Relaxed crystal structures

EuAgP (P63/mmc), relaxed in PBE:
{"group": "P6_3/mmc", "cell": {"a": 4.387, "c": 8.012}, "sites": [["Eu", "2a", 0, 0, 0], ["Ag", "2c", "1/3", "2/3", 0.25], ["P", "2d", "1/3", "2/3", 0.75]]}

LiEuP (P63/mmc), relaxed in PBE:
{"group": "P6_3/mmc", "cell": {"a": 4.301, "c": 7.624}, "sites": [["Eu", "2a", 0, 0, 0], ["Li", "2c", "1/3", "2/3", 0.25], ["P", "2d", "1/3", "2/3", 0.75]]}

LiSrP (P63/mmc), relaxed in PBE:
{"group": "P6_3/mmc", "cell": {"a": 4.376, "c": 8.061}, "sites": [["Sr", "2a", 0, 0, 0], ["Li", "2c", "1/3", "2/3", 0.25], ["P", "2d", "1/3", "2/3", 0.75]]}

LaCuAs (P63/mmc), relaxed in PBE:
{"group": "P6_3/mmc", "cell": {"a": 4.179, "c": 8.601}, "sites": [["La", "2a", 0, 0, 0], ["Cu", "2c", "1/3", "2/3", 0.25], ["As", "2d", "1/3", "2/3", 0.75]]}

RbLiTe (P63/mmc), relaxed in PBE:
{"group": "P6_3/mmc", "cell": {"a": 4.808, "c": 10.446}, "sites": [["Rb", "2a", 0, 0, 0], ["Li", "2c", "1/3", "2/3", 0.25], ["Te", "2d", "1/3", "2/3", 0.75]]}
